Relaxed crystal structures

CaRhSi (P4/nmm), relaxed in r2SCAN:
{"group": "P4/nmm", "origin": 2, "cell": {"a": 4.111, "c": 6.93}, "sites": [["Ca", "2c", 0.25, 0.25, 0.6691], ["Rh", "2a", 0.75, 0.25, 0], ["Si", "2c", 0.25, 0.25, 0.1837]]}

Ca3Ru4Si4 (I4/mmm), relaxed in r2SCAN:
{"group": "I4/mmm", "cell": {"a": 4.235, "c": 22.729}, "sites": [["Ca", "2a", 0, 0, 0], ["Ca", "4e", 0, 0, 0.3022], ["Ru", "8g", 0, 0.5, 0.1043], ["Si", "4e", 0, 0, 0.4437], ["Si", "4e", 0, 0, 0.1519]]}

Ca3Os4Si4 (I4/mmm), relaxed in r2SCAN:
{"group": "I4/mmm", "cell": {"a": 4.218, "c": 23.194}, "sites": [["Ca", "2a", 0, 0, 0], ["Ca", "4e", 0, 0, 0.3022], ["Os", "8g", 0, 0.5, 0.1033], ["Si", "4e", 0, 0, 0.4451], ["Si", "4e", 0, 0, 0.1526]]}

SrCa2Ru4Si4 (I4mm), relaxed in r2SCAN:
{"group": "I4mm", "cell": {"a": 4.241, "c": 23.698}, "sites": [["Ca", "2a", 0, 0, 0], ["Ca", "2a", 0, 0, 0.6885], ["Sr", "2a", 0, 0, 0.3], ["Ru", "4b", 0, 0.5, 0.0995], ["Ru", "4b", 0, 0.5, 0.9], ["Si", "2a", 0, 0, 0.5535], ["Si", "2a", 0, 0, 0.445], ["Si", "2a", 0, 0, 0.145], ["Si", "2a", 0, 0, 0.8544]]}

BaCa2Ru4Si4 (I4mm), relaxed in r2SCAN:
{"group": "I4mm", "cell": {"a": 4.241, "c": 25.103}, "sites": [["Ca", "2a", 0, 0, 0], ["Ca", "2a", 0, 0, 0.6781], ["Ba", "2a", 0, 0, 0.3002], ["Ru", "4b", 0, 0.5, 0.0939], ["Ru", "4b", 0, 0.5, 0.9054], ["Si", "2a", 0, 0, 0.5504], ["Si", "2a", 0, 0, 0.4474], ["Si", "2a", 0, 0, 0.1364], ["Si", "2a", 0, 0, 0.863]]}

BaCa2Os4Si4 (I4mm), relaxed in r2SCAN:
{"group": "I4mm", "cell": {"a": 4.216, "c": 25.909}, "sites": [["Ca", "2a", 0, 0, 0], ["Ca", "2a", 0, 0, 0.6775], ["Ba", "2a", 0, 0, 0.3018], ["Os", "4b", 0, 0.5, 0.0925], ["Os", "4b", 0, 0.5, 0.9072], ["Si", "2a", 0, 0, 0.549], ["Si", "2a", 0, 0, 0.4501], ["Si", "2a", 0, 0, 0.1361], ["Si", "2a", 0, 0, 0.8642]]}

BaCa3Os6Si6 (P4mm), relaxed in r2SCAN:
{"group": "P4mm", "cell": {"a": 4.2, "c": 17.882}, "sites": [["Os", "2c", 0.5, 0, 0], ["Os", "2c", 0.5, 0, 0.2698], ["Os", "2c", 0.5, 0, 0.73], ["Si", "1a", 0, 0, 0.0631], ["Si", "1a", 0, 0, 0.2063], ["Si", "1b", 0.5, 0.5, 0.3336], ["Si", "1a", 0, 0, 0.667], ["Si", "1b", 0.5, 0.5, 0.7929], ["Si", "1b", 0.5, 0.5, 0.9368], ["Ca", "1b", 0.5, 0.5, 0.1353], ["Ca", "1a", 0, 0, 0.394], ["Ca", "1a", 0, 0, 0.8645], ["Ba", "1b", 0.5, 0.5, 0.576]]}

BaSrCa4Ru8Si8 (Amm2), relaxed in r2SCAN:
{"group": "Amm2", "cell": {"a": 5.995, "b": 5.996, "c": 24.449}, "sites": [["Ca", "2a", 0, 0, 0], ["Ca", "2b", 0.5, 0, 0.5003], ["Ca", "2a", 0, 0, 0.6831], ["Ca", "2b", 0.5, 0, 0.1831], ["Ba", "2a", 0, 0, 0.2962], ["Sr", "2b", 0.5, 0, 0.8042], ["Ru", "8f", 0.2498, 0.2498, 0.0966], ["Ru", "8f", 0.2498, 0.2501, 0.903], ["Si", "2a", 0, 0, 0.5518], ["Si", "2b", 0.5, 0, 0.052], ["Si", "2a", 0, 0, 0.4466], ["Si", "2b", 0.5, 0, 0.9463], ["Si", "2a", 0, 0, 0.1403], ["Si", "2b", 0.5, 0, 0.6404], ["Si", "2a", 0, 0, 0.859], ["Si", "2b", 0.5, 0, 0.3591]]}

BaSrCa4Ru8Si8 (P4mm), relaxed in r2SCAN:
{"group": "P4mm", "cell": {"a": 4.235, "c": 25.212}, "sites": [["Ca", "1a", 0, 0, 0.0472], ["Si", "1b", 0.5, 0.5, 0.0885], ["Ru", "2c", 0.5, 0, 0.1312], ["Si", "1a", 0, 0, 0.1746], ["Ca", "1b", 0.5, 0.5, 0.2254], ["Si", "1a", 0, 0, 0.2774], ["Ru", "2c", 0.5, 0, 0.3195], ["Si", "1b", 0.5, 0.5, 0.3609], ["Ba", "1a", 0, 0, 0.4264], ["Sr", "1b", 0.5, 0.5, 0.5838], ["Si", "1a", 0, 0, 0.6401], ["Ru", "2c", 0.5, 0, 0.6814], ["Si", "1b", 0.5, 0.5, 0.7239], ["Ca", "1a", 0, 0, 0.7758], ["Si", "1b", 0.5, 0.5, 0.8266], ["Ru", "2c", 0.5, 0, 0.8699], ["Si", "1a", 0, 0, 0.9126], ["Ca", "1b", 0.5, 0.5, 0.954]]}

BaSrCa4Ru8Si8 (P-42m), relaxed in r2SCAN:
{"group": "P-42m", "cell": {"a": 7.419, "c": 7.632}, "sites": [["Ba", "1c", 0, 0, 0.5], ["Sr", "1d", 0.5, 0.5, 0], ["Ca", "2e", 0.5, 0, 0], ["Ca", "2f", 0.5, 0, 0.5], ["Ru", "4n", 0.1377, 0.1377, 0.1325], ["Ru", "4n", 0.6377, 0.6377, 0.6336], ["Si", "4n", 0.8147, 0.8147, 0.8277], ["Si", "4n", 0.3185, 0.3185, 0.3231]]}

BaSrCa4Ru8Si8 (P4/mmm), relaxed in r2SCAN:
{"group": "P4/mmm", "cell": {"a": 4.262, "c": 23.786}, "sites": [["Ba", "1a", 0, 0, 0], ["Sr", "1d", 0.5, 0.5, 0.5], ["Si", "2h", 0.5, 0.5, 0.0763], ["Ru", "4i", 0, 0.5, 0.1195], ["Si", "2g", 0, 0, 0.1635], ["Ca", "2h", 0.5, 0.5, 0.208], ["Ca", "2g", 0, 0, 0.3056], ["Si", "2h", 0.5, 0.5, 0.3501], ["Ru", "4i", 0, 0.5, 0.3945], ["Si", "2g", 0, 0, 0.4398]]}
